Relaxed point defects in BeSiO3 (Ibam)

Each is one defect in a periodic cell, named by the atoms that it adds and removes. Nearby atoms may have rearranged, and its site needn't be the most stable one. Unless it was free, the lattice is the bulk crystal's, which may come from another functional.

One interstitial Ni atom (Be16NiO48Si16, charge +2, atomic moments summing to 2 μB), loosely relaxed in r2SCAN:
81
Lattice="-6.9392 5.2429 -4.3375 -6.9392 -5.2429 -4.3375 -4.6262 0 8.675" pbc="T T T"
O -12.735 0.792 -7.361
Be -13.928 -0.01 -6.565
Be -11.6 0.082 -6.499
O -12.74 -0.906 -5.745
O -10.433 0.799 -5.684
Si -10.151 1.704 -4.361
O -8.583 2.111 -4.418
Si -7.877 3.566 -4.386
O -7.635 -3.135 -4.29
Si -13.037 -1.656 -4.311
Si -8.34 -1.68 -4.287
O -9.913 -2.108 -4.227
O -12.716 -0.779 -3.019
O -8.059 -0.759 -2.995
O -15.038 0.834 -3.022
O -10.408 0.851 -3.017
O -8.129 4.383 -3.016
O -5.774 0.956 -2.95
Be -4.634 -0.09 -2.176
Be -9.259 0.043 -2.171
Be -16.21 0.054 -2.187
Be -13.882 0.065 -2.174
Be -11.556 0.051 -2.162
Ni -4.617 2.53 -2.203
Be -6.974 0.029 -2.101
O -3.482 0.981 -1.42
O -8.116 -4.48 -1.342
O -10.407 -0.779 -1.346
O -5.786 -0.78 -1.331
O -15.052 -0.746 -1.298
O -12.727 0.858 -1.347
O -8.107 0.854 -1.314
O -5.241 2.188 -0.171
O -6.256 -3.162 -0.087
O -10.881 -3.139 -0.098
O -13.221 -2.142 -0.063
O -8.563 -2.117 -0.057
O -3.951 -2.1 -0.054
Si -7.831 -3.56 -0.038
Si -14.748 -1.669 -0.036
Si -10.131 -1.705 -0.049
Si -5.527 -1.721 -0.02
Si -13.018 1.68 0.017
Si -8.408 1.681 0.043
O -14.592 2.085 0.043
Si -10.717 3.537 0.044
Si -3.682 1.69 0.074
O -9.963 2.105 0.055
O -12.284 3.121 0.083
O -7.621 3.101 0.076
O -10.422 -0.883 1.317
O -5.819 -0.883 1.327
O -12.765 0.724 1.304
O -3.502 0.724 1.313
O -8.124 0.774 1.349
O -10.416 4.445 1.349
O -15.085 -0.976 1.429
Be -11.594 -0.089 2.115
Be -9.262 -0.09 2.147
Be -6.964 -0.052 2.159
Be -4.668 -0.093 2.173
Be -2.338 -0.08 2.205
Be -13.877 -0.026 2.223
O -10.419 -4.371 2.985
O -12.736 -0.855 3.017
O -8.107 -0.86 3.01
O -3.508 -0.865 3.021
O -10.438 0.741 2.987
O -5.803 0.79 2.957
Si -10.229 1.684 4.237
Si -10.692 -3.535 4.337
Si -8.381 -1.716 4.349
Si -5.496 1.677 4.27
O -10.926 3.136 4.264
O -9.957 -2.093 4.393
O -8.657 2.162 4.437
O -5.778 0.832 5.621
O -8.103 -0.795 5.67
Be -6.909 0.022 6.422
Be -4.626 0.042 6.496
O -5.823 -0.747 7.335

One interstitial Ni atom (Be16NiO48Si16, charge +4, atomic moments summing to 3.7 μB), loosely relaxed in r2SCAN:
81
Lattice="-6.9392 5.2429 -4.3375 -6.9392 -5.2429 -4.3375 -4.6262 0 8.675" pbc="T T T"
O -12.725 0.787 -7.351
Be -13.906 -0.036 -6.579
Be -11.571 0.089 -6.51
O -12.699 -0.96 -5.767
O -10.414 0.785 -5.676
Si -10.13 1.715 -4.371
O -8.558 2.104 -4.437
Si -7.855 3.557 -4.407
O -7.638 -3.137 -4.261
Si -13.02 -1.671 -4.308
Si -8.339 -1.682 -4.281
O -9.916 -2.095 -4.221
O -12.706 -0.757 -3.038
O -8.055 -0.733 -3.003
O -15.031 0.848 -3.019
O -10.397 0.869 -3.014
O -8.114 4.381 -3.035
O -5.776 0.988 -2.934
Be -4.625 -0.07 -2.175
Be -16.198 0.062 -2.177
Be -13.877 0.056 -2.174
Be -11.554 0.064 -2.179
Be -9.249 0.063 -2.176
Ni -4.628 2.564 -2.175
Be -6.963 0.042 -2.093
O -3.474 0.992 -1.419
O -8.082 -4.518 -1.325
O -15.051 -0.754 -1.311
O -10.402 -0.768 -1.349
O -5.779 -0.774 -1.336
O -12.722 0.848 -1.332
O -8.11 0.851 -1.294
O -6.226 -3.164 -0.083
O -10.866 -3.141 -0.107
O -13.207 -2.128 -0.089
O -8.541 -2.12 -0.093
O -3.925 -2.089 -0.066
Si -10.11 -1.716 -0.062
O -5.238 2.166 -0.15
Si -7.799 -3.556 -0.042
Si -14.742 -1.674 -0.042
Si -5.503 -1.72 -0.035
Si -13.021 1.687 0.026
Si -10.715 3.528 0.047
Si -8.392 1.697 0.058
Si -3.667 1.692 0.078
O -14.594 2.08 0.057
O -9.955 2.105 0.09
O -12.28 3.122 0.086
O -7.615 3.117 0.078
O -10.4 -0.871 1.296
O -5.796 -0.876 1.318
O -12.748 0.72 1.308
O -3.474 0.727 1.321
O -10.416 4.479 1.333
O -15.073 -0.968 1.418
O -8.1 0.77 1.352
Be -11.571 -0.086 2.129
Be -9.243 -0.089 2.156
Be -6.945 -0.069 2.164
Be -4.646 -0.086 2.162
Be -2.318 -0.085 2.194
Be -13.861 -0.038 2.23
O -10.417 -4.377 3.004
O -12.713 -0.861 3.019
O -8.092 -0.877 3.002
O -3.49 -0.872 3.024
O -10.414 0.728 3
O -5.785 0.77 2.971
Si -10.213 1.689 4.245
O -10.904 3.145 4.215
Si -5.487 1.696 4.265
Si -10.692 -3.523 4.358
O -9.957 -2.087 4.396
Si -8.377 -1.716 4.357
O -8.642 2.16 4.468
O -5.767 0.849 5.619
O -8.097 -0.777 5.662
Be -6.916 0.043 6.416
Be -4.628 0.062 6.499
O -5.82 -0.73 7.33

One interstitial Ni atom (Be16NiO48Si16), loosely relaxed in r2SCAN:
81
Lattice="-6.9392 5.2429 -4.3375 -6.9392 -5.2429 -4.3375 -4.6262 0 8.675" pbc="T T T"
O -12.771 0.756 -7.35
Be -13.934 -0.043 -6.503
Be -11.639 -0.025 -6.48
O -10.46 0.778 -5.683
O -12.789 -0.823 -5.625
Si -10.154 1.698 -4.38
O -8.594 2.122 -4.447
Si -7.834 3.549 -4.37
O -7.632 -3.123 -4.301
Si -13.027 -1.678 -4.269
Si -8.383 -1.692 -4.253
O -9.929 -2.131 -3.997
O -5.739 0.844 -3.09
O -12.71 -0.765 -2.976
O -8.05 -0.761 -2.973
O -15.013 0.86 -3.023
O -10.394 0.859 -3.02
O -8.125 4.352 -2.994
Be -16.163 0.049 -2.155
Be -11.55 0.061 -2.159
Be -9.23 0.063 -2.166
Be -6.914 0.089 -2.19
Be -4.623 0.071 -2.206
Be -13.864 0.066 -2.148
O -8.163 -4.466 -1.351
O -8.073 0.923 -1.369
O -3.45 0.971 -1.356
O -15.012 -0.707 -1.291
O -10.391 -0.729 -1.31
O -5.759 -0.7 -1.318
O -12.703 0.905 -1.342
O -10.883 -3.149 -0.153
O -6.282 -3.121 -0.159
Si -7.844 -3.551 -0.053
O -13.189 -2.135 -0.149
O -3.969 -2.114 -0.066
Si -14.777 -1.772 -0.077
Si -5.533 -1.69 -0.053
O -8.584 -2.113 -0.046
Si -10.151 -1.706 -0.045
Si -13.009 1.691 0.037
Si -8.382 1.688 0.025
Si -3.773 1.711 0.101
O -14.569 2.129 0.061
O -9.95 2.094 0.051
O -5.337 2.123 0.111
O -12.252 3.12 0.135
O -7.646 3.129 0.128
Si -10.687 3.534 0.061
O -15.087 -0.86 1.309
O -10.472 -0.934 1.339
O -5.839 -0.927 1.34
O -12.771 0.725 1.313
O -8.14 0.697 1.278
O -3.524 0.66 1.291
O -10.377 4.453 1.355
Ni -15.052 -2.548 2.126
Be -9.317 -0.071 2.146
Be -11.63 -0.096 2.157
Be -6.994 -0.074 2.153
Be -4.679 -0.117 2.166
Be -2.358 -0.085 2.173
Be -13.92 -0.032 2.183
O -10.51 0.736 2.947
O -10.397 -4.36 2.997
O -8.155 -0.856 3.018
O -3.509 -0.887 3.025
O -5.821 0.733 2.975
O -12.799 -0.845 3.056
O -8.622 2.095 3.844
Si -10.151 1.684 4.205
Si -5.507 1.67 4.255
O -10.9 3.12 4.271
Si -10.695 -3.549 4.365
Si -8.384 -1.685 4.385
O -9.944 -2.117 4.46
O -5.737 0.831 5.625
O -8.075 -0.756 5.687
Be -4.595 0.047 6.502
Be -6.893 0.05 6.473
O -5.78 -0.739 7.358

One interstitial Ni atom (Be16NiO48Si16, charge -2), loosely relaxed in r2SCAN:
81
Lattice="-6.9392 5.2429 -4.3375 -6.9392 -5.2429 -4.3375 -4.6262 0 8.675" pbc="T T T"
O -12.684 0.96 -7.202
Be -13.911 0.058 -6.506
Be -11.495 0.165 -6.41
O -12.713 -0.751 -5.588
O -10.294 0.882 -5.607
Si -7.432 3.496 -4.38
O -9.933 -2.111 -4.263
Si -13.004 -1.659 -4.266
Si -8.373 -1.674 -4.294
Si -10.045 1.815 -4.288
O -7.598 -3.086 -4.212
O -8.537 2.246 -4.108
Ni -5.541 3.495 -3.166
O -5.771 0.816 -3.096
O -12.74 -0.762 -2.953
O -8.125 -0.727 -3.012
O -10.444 0.923 -2.981
O -8.035 4.502 -3.023
O -15.021 0.908 -2.945
Be -4.634 0.079 -2.256
Be -11.58 0.095 -2.162
Be -9.264 0.1 -2.178
Be -6.923 0.11 -2.238
Be -13.909 0.037 -2.07
Be -16.205 0.072 -2.125
O -10.42 -0.746 -1.371
O -5.8 -0.744 -1.357
O -8.124 -4.46 -1.268
O -15.089 -0.736 -1.295
O -12.724 0.879 -1.296
O -8.106 0.895 -1.34
O -3.491 0.871 -1.333
O -11.041 -3.068 -0.14
O -8.643 -2.143 -0.099
O -3.956 -2.058 -0.075
Si -10.199 -1.705 -0.09
Si -7.836 -3.532 0.014
O -6.287 -3.063 -0.027
Si -15.11 -1.77 0.007
Si -5.51 -1.639 -0.047
Si -8.377 1.689 0.044
Si -3.747 1.699 0.027
O -13.43 -2.111 0.056
Si -12.967 1.689 0.089
O -14.533 2.102 0.146
O -9.924 2.161 0.088
O -5.303 2.157 0.058
O -12.239 3.139 0.08
O -7.613 3.124 0.095
Si -10.684 3.596 0.052
O -10.423 -0.912 1.276
O -5.763 -0.797 1.31
O -12.672 0.732 1.345
O -8.112 0.705 1.295
O -3.478 0.811 1.348
O -10.402 4.598 1.282
O -15.071 -0.803 1.437
Be -2.292 -0.064 2.129
Be -9.236 -0.178 2.181
Be -11.51 -0.1 2.213
Be -13.839 -0.042 2.186
Be -6.944 -0.035 2.167
Be -4.635 0.007 2.196
O -8.006 -0.985 2.95
O -12.73 -0.899 3.002
O -3.487 -0.857 2.99
O -5.841 0.794 3.015
O -10.41 -4.347 3.057
O -10.322 0.39 3.121
O -11.224 2.575 3.109
O -8.515 1.892 3.895
Si -10.186 1.745 4.12
Si -5.674 1.75 4.329
Si -10.66 -3.508 4.414
O -9.886 -2.099 4.386
Si -8.321 -1.692 4.371
O -8.053 -0.767 5.668
O -5.807 0.873 5.687
Be -4.648 0.075 6.542
Be -6.902 0.018 6.59
O -5.735 -0.68 7.442

One interstitial Ni atom (Be16NiO48Si16, charge -4), loosely relaxed in r2SCAN:
81
Lattice="-6.9392 5.2429 -4.3375 -6.9392 -5.2429 -4.3375 -4.6262 0 8.675" pbc="T T T"
Be -13.887 0.227 -6.499
Be -11.567 0.226 -6.518
O -10.377 1.038 -5.63
O -12.797 -0.311 -5.533
O -7.592 -3.051 -4.61
Si -12.768 -1.814 -4.61
Si -8.421 -1.676 -4.394
Si -7.785 3.567 -4.309
O -9.914 -2.16 -4.203
Si -10.149 1.726 -4.201
O -8.616 2.196 -4.071
O -5.817 -4.195 -3.06
O -12.691 -0.968 -3.071
O -5.744 0.55 -3.111
O -8.021 4.594 -3.067
O -8.073 -0.914 -3
O -15.062 0.608 -3.049
O -10.408 0.704 -2.976
Be -13.892 -0.304 -2.179
Be -11.592 -0.192 -2.222
Be -6.904 -0.092 -2.227
Be -4.641 -0.15 -2.181
Ni -4.637 2.935 -2.184
Be -16.193 -0.194 -2.137
Be -9.229 -0.109 -2.142
O -8.169 -4.217 -1.39
O -8.048 0.715 -1.363
O -15.094 -0.976 -1.292
O -5.812 -0.968 -1.321
O -10.378 -0.921 -1.305
O -12.722 0.604 -1.305
O -3.537 0.548 -1.247
O -12.171 3.055 -0.276
O -7.509 3.161 -0.318
Si -4.025 1.795 -0.197
O -14.492 2.154 -0.204
O -9.82 2.175 -0.191
Si -12.961 1.646 -0.095
Si -8.243 1.746 -0.118
Si -10.64 3.563 -0.146
Si -7.875 -3.598 0.076
Si -10.197 -1.683 0.116
Si -5.567 -1.675 0.111
O -11.015 -3.071 0.178
O -6.345 -3.089 0.198
O -8.665 -2.188 0.238
O -4.02 -2.13 0.231
O -13.324 -2.077 0.287
Si -15.006 -1.812 0.252
O -5.556 1.821 0.481
O -14.963 -0.306 1.169
O -3.474 0.887 1.229
O -10.451 -0.679 1.346
O -8.107 0.916 1.263
O -10.469 4.331 1.273
O -5.821 -0.719 1.371
O -12.655 1.034 1.372
Be -2.339 0.161 2.037
Be -13.875 0.227 2.141
Be -4.627 0.217 2.09
Be -9.26 0.21 2.219
Be -6.944 0.191 2.158
Be -11.545 0.162 2.274
O -8.065 -0.727 2.937
O -10.437 -4.548 2.962
O -12.798 -0.656 3.038
O -3.435 -0.685 2.958
O -10.407 0.877 3.085
O -5.779 0.91 3.057
O -8.329 1.81 3.851
O -9.876 -2.131 4.066
Si -10.683 -3.519 4.183
Si -8.331 -1.675 4.201
O -10.923 3.073 4.154
Si -5.656 1.747 4.436
Si -9.87 1.793 4.511
O -8.096 -0.963 5.632
O -5.858 0.722 5.685
Be -7.002 -0.091 6.541
Be -4.678 -0.108 6.458
O -5.834 -0.919 7.31

One interstitial Ni atom (Be16NiO48Si16, charge -3, atomic moments summing to 0.6 μB), loosely relaxed in r2SCAN:
81
Lattice="-6.9392 5.2429 -4.3375 -6.9392 -5.2429 -4.3375 -4.6262 0 8.675" pbc="T T T"
O -12.727 0.994 -7.201
Be -13.91 -0.001 -6.557
Be -11.466 0.197 -6.509
O -12.683 -0.764 -5.612
O -10.324 0.941 -5.576
O -7.605 -3.062 -4.293
O -9.942 -2.102 -4.323
Si -12.997 -1.659 -4.293
Si -8.386 -1.652 -4.346
Si -10.054 1.834 -4.253
Si -7.411 3.488 -4.311
O -8.539 2.231 -4.085
O -5.745 0.771 -3.11
O -12.739 -0.789 -2.958
O -8.133 -0.746 -3.031
O -10.454 0.92 -2.954
Ni -5.542 3.284 -3.046
O -8.142 4.561 -3.038
O -15.017 0.872 -2.909
Be -6.914 0.092 -2.269
Be -11.586 0.066 -2.16
Be -9.264 0.08 -2.189
Be -4.628 0.055 -2.249
Be -16.194 0 -2.085
Be -13.932 -0.041 -2.021
O -10.413 -0.792 -1.389
O -5.811 -0.776 -1.357
O -8.101 0.879 -1.365
O -15.101 -0.817 -1.281
O -12.723 0.819 -1.269
O -3.488 0.798 -1.283
O -8.095 -4.474 -1.234
O -11.066 -3.08 -0.107
O -8.658 -2.181 -0.066
Si -10.209 -1.729 -0.086
O -6.289 -3.048 0.05
O -3.96 -2.03 -0.006
Si -5.517 -1.624 -0.017
Si -8.373 1.689 0.009
Si -3.751 1.705 0.022
O -5.311 2.147 0.038
O -9.919 2.17 0.034
O -12.233 3.153 0.002
Si -10.68 3.605 0.029
Si -7.827 -3.56 0.056
Si -15.162 -1.8 0.141
Si -12.954 1.701 0.072
O -14.512 2.127 0.109
O -7.607 3.12 0.058
O -13.453 -2.134 0.188
O -8.121 0.693 1.249
O -10.435 -0.896 1.254
O -5.768 -0.74 1.313
O -14.954 -0.465 1.278
O -10.398 4.567 1.285
O -12.6 0.852 1.38
O -3.495 0.901 1.399
Be -9.241 -0.168 2.16
Be -11.509 -0.064 2.206
Be -6.959 0.008 2.172
Be -2.308 -0.002 2.153
Be -13.822 0.102 2.168
Be -4.649 0.063 2.215
O -8.01 -0.97 2.934
O -12.746 -0.834 2.981
O -3.498 -0.805 2.996
O -5.861 0.824 3.029
O -10.412 -4.392 3.067
O -10.32 0.374 3.112
O -11.188 2.593 3.141
O -8.476 1.877 3.725
Si -10.11 1.744 4.086
O -9.88 -2.114 4.349
Si -10.674 -3.515 4.396
Si -8.323 -1.685 4.351
Si -5.706 1.742 4.375
O -8.056 -0.787 5.667
O -5.807 0.815 5.7
Be -6.894 -0.03 6.619
Be -4.648 0.018 6.56
O -5.734 -0.727 7.45

One interstitial Ni atom (Be16NiO48Si16, charge -1, atomic moments summing to 0.9 μB), loosely relaxed in r2SCAN:
81
Lattice="-6.9392 5.2429 -4.3375 -6.9392 -5.2429 -4.3375 -4.6262 0 8.675" pbc="T T T"
O -12.711 0.818 -7.287
Be -13.941 -0.009 -6.56
Be -11.542 -0.005 -6.509
O -12.746 -0.882 -5.653
O -10.396 0.767 -5.643
Si -10.091 1.753 -4.375
O -8.558 2.157 -4.418
Si -7.529 3.476 -4.398
Si -8.373 -1.666 -4.291
O -7.598 -3.079 -4.208
O -9.934 -2.097 -4.242
Si -13.016 -1.657 -4.23
O -8.116 4.476 -3.084
O -12.728 -0.672 -2.997
O -8.11 -0.709 -3.014
O -10.404 0.937 -2.996
O -5.772 0.877 -3.023
O -15.025 0.961 -2.973
Ni -6.109 2.823 -2.636
Be -16.2 0.116 -2.179
Be -11.56 0.134 -2.162
Be -9.258 0.107 -2.171
Be -6.939 0.081 -2.181
Be -4.615 0.082 -2.197
Be -13.886 0.138 -2.13
O -10.425 -0.723 -1.351
O -5.794 -0.745 -1.351
O -8.121 -4.494 -1.297
O -15.041 -0.695 -1.336
O -12.713 0.926 -1.299
O -8.106 0.883 -1.291
O -3.5 0.898 -1.309
O -10.916 -3.104 -0.126
O -6.27 -3.098 -0.089
O -13.231 -2.103 -0.096
O -8.589 -2.1 -0.144
O -3.958 -2.09 -0.106
Si -14.8 -1.674 -0.064
Si -10.153 -1.682 -0.077
Si -5.509 -1.669 -0.056
Si -7.83 -3.524 -0.042
Si -10.677 3.601 0.045
Si -12.959 1.723 0.095
Si -8.388 1.692 0.088
Si -3.744 1.713 0.062
O -9.936 2.157 0.124
O -5.306 2.164 0.127
O -12.239 3.171 0.104
O -14.53 2.116 0.166
O -7.624 3.128 0.156
O -10.388 4.66 1.223
O -10.399 -0.9 1.307
O -15.027 -0.832 1.317
O -5.779 -0.839 1.309
O -8.108 0.74 1.363
O -12.669 0.758 1.356
O -3.488 0.805 1.366
Be -2.321 -0.071 2.121
Be -11.526 -0.088 2.207
Be -9.241 -0.139 2.215
Be -6.935 -0.066 2.181
Be -13.858 -0.035 2.172
Be -4.629 -0.047 2.175
O -10.4 -4.347 3.042
O -8.038 -0.951 2.996
O -12.737 -0.898 2.99
O -3.481 -0.907 2.956
O -5.798 0.747 3.028
O -10.355 0.504 3.134
O -11.008 2.888 3.127
Si -10.247 1.821 4.138
O -8.615 2.152 4.14
Si -5.538 1.707 4.309
Si -10.668 -3.524 4.404
O -9.894 -2.111 4.442
Si -8.332 -1.688 4.407
O -8.062 -0.73 5.68
O -5.793 0.926 5.696
Be -4.639 0.074 6.536
Be -6.907 0.063 6.594
O -5.757 -0.656 7.427

One interstitial Ni atom (Be16NiO48Si16, charge +1, atomic moments summing to 1 μB), relaxed in r2SCAN:
81
Lattice="-6.9392 5.2429 -4.3375 -6.9392 -5.2429 -4.3375 -4.6262 0 8.675" pbc="T T T"
O -12.719 0.809 -7.35
Be -13.879 -0.021 -6.52
Be -11.581 0.033 -6.499
O -12.706 -0.851 -5.69
O -10.408 0.8 -5.682
O -9.945 -2.163 -4.466
O -8.584 2.102 -4.351
Si -7.843 3.542 -4.353
O -7.635 -3.131 -4.318
Si -13.032 -1.683 -4.333
Si -8.364 -1.693 -4.35
Si -10.152 1.693 -4.346
O -12.771 -0.765 -3.033
O -8.164 -0.832 -3.004
O -10.447 0.828 -3.014
O -5.833 0.798 -3.017
O -15.083 0.87 -3.014
O -8.095 4.409 -3.014
Be -4.699 -0.058 -2.188
Be -16.242 0.046 -2.213
Be -11.611 0.02 -2.174
Be -9.306 0.005 -2.169
Be -7.001 -0.014 -2.162
Be -13.914 0.063 -2.214
Ni -3.485 2.62 -2.175
O -15.082 -0.797 -1.398
O -8.089 -4.458 -1.334
O -10.465 -0.82 -1.349
O -5.834 -0.832 -1.339
O -12.762 0.834 -1.34
O -8.142 0.807 -1.332
O -3.543 0.816 -1.308
O -13.199 -2.124 -0.135
O -8.579 -2.099 -0.072
O -3.955 -2.112 -0.051
Si -14.739 -1.659 -0.11
Si -7.84 -3.538 -0.028
O -10.888 -3.132 0.018
O -6.267 -3.147 -0.011
Si -10.148 -1.689 -0.02
Si -5.526 -1.712 -0.012
Si -13.01 1.707 -0.003
Si -8.39 1.685 0.006
O -14.581 2.108 0.037
O -12.27 3.142 -0.003
O -7.65 3.128 -0.034
Si -10.697 3.533 0.014
Si -3.798 1.654 0.096
O -9.958 2.094 0.057
O -5.338 2.121 0.121
O -14.994 -0.82 1.293
O -10.396 -0.812 1.319
O -5.775 -0.839 1.325
O -12.703 0.826 1.324
O -8.072 0.816 1.336
O -10.449 4.454 1.319
O -3.455 0.792 1.384
Be -11.537 0.01 2.148
Be -4.623 -0.069 2.199
Be -2.295 -0.051 2.198
Be -9.231 -0.009 2.155
Be -6.926 -0.024 2.16
Be -13.838 0.054 2.173
O -10.441 -4.413 2.999
O -3.454 -0.875 3
O -12.705 -0.802 3.003
O -8.09 -0.833 3
O -10.373 0.828 2.99
O -5.765 0.76 3.019
Si -10.692 -3.546 4.338
O -9.953 -2.106 4.338
Si -8.385 -1.697 4.332
Si -10.173 1.689 4.336
Si -5.506 1.679 4.318
O -10.9 3.128 4.304
O -8.592 2.158 4.452
O -8.129 -0.803 5.667
O -5.831 0.847 5.676
Be -6.956 -0.037 6.485
Be -4.658 0.018 6.507
O -5.818 -0.812 7.336

One interstitial Ni atom (Be16NiO48Si16, charge +3, atomic moments summing to 2.8 μB), loosely relaxed in r2SCAN:
81
Lattice="-6.9392 5.2429 -4.3375 -6.9392 -5.2429 -4.3375 -4.6262 0 8.675" pbc="T T T"
O -12.737 0.781 -7.355
Be -13.927 -0.03 -6.583
Be -11.588 0.09 -6.51
O -12.715 -0.958 -5.764
O -10.43 0.783 -5.677
Si -10.143 1.712 -4.37
O -8.573 2.104 -4.441
Si -7.873 3.561 -4.406
O -7.646 -3.14 -4.262
Si -13.034 -1.67 -4.306
Si -8.345 -1.684 -4.28
O -9.923 -2.101 -4.218
O -12.716 -0.759 -3.036
O -8.065 -0.741 -3
O -15.041 0.846 -3.019
O -10.408 0.868 -3.015
O -8.126 4.37 -3.027
O -5.788 0.985 -2.934
Be -4.636 -0.074 -2.175
Be -16.215 0.063 -2.181
Be -13.889 0.066 -2.174
Be -11.561 0.066 -2.169
Be -9.262 0.056 -2.174
Ni -4.638 2.563 -2.178
Be -6.981 0.035 -2.087
O -3.483 0.993 -1.422
O -8.1 -4.515 -1.331
O -15.06 -0.752 -1.306
O -10.415 -0.769 -1.347
O -5.789 -0.773 -1.336
O -12.736 0.856 -1.339
O -8.12 0.851 -1.299
O -5.247 2.169 -0.154
O -6.247 -3.163 -0.093
O -10.882 -3.138 -0.111
O -13.22 -2.135 -0.087
O -8.556 -2.122 -0.091
O -3.944 -2.094 -0.07
Si -10.123 -1.712 -0.06
Si -7.82 -3.56 -0.045
Si -14.751 -1.674 -0.043
Si -5.52 -1.719 -0.032
Si -13.028 1.682 0.027
Si -10.722 3.533 0.049
Si -8.409 1.687 0.057
Si -3.678 1.688 0.075
O -14.602 2.08 0.063
O -9.966 2.105 0.083
O -12.288 3.119 0.09
O -7.624 3.106 0.086
O -10.41 -0.882 1.306
O -5.813 -0.889 1.324
O -12.759 0.717 1.308
O -3.489 0.72 1.313
O -10.422 4.468 1.341
O -15.086 -0.977 1.423
O -8.119 0.768 1.356
Be -11.585 -0.096 2.122
Be -9.255 -0.097 2.156
Be -6.958 -0.068 2.161
Be -4.663 -0.097 2.166
Be -2.333 -0.096 2.199
Be -13.867 -0.033 2.233
O -10.426 -4.366 2.995
O -12.729 -0.867 3.019
O -8.105 -0.88 3.006
O -3.507 -0.874 3.021
O -10.43 0.726 3.003
O -5.8 0.775 2.96
Si -10.226 1.686 4.246
O -10.921 3.14 4.22
Si -5.5 1.686 4.262
Si -10.7 -3.53 4.351
O -9.964 -2.092 4.405
Si -8.386 -1.718 4.359
O -8.653 2.16 4.457
O -5.777 0.845 5.616
O -8.108 -0.779 5.665
Be -6.915 0.034 6.411
Be -4.634 0.06 6.497
O -5.83 -0.733 7.329
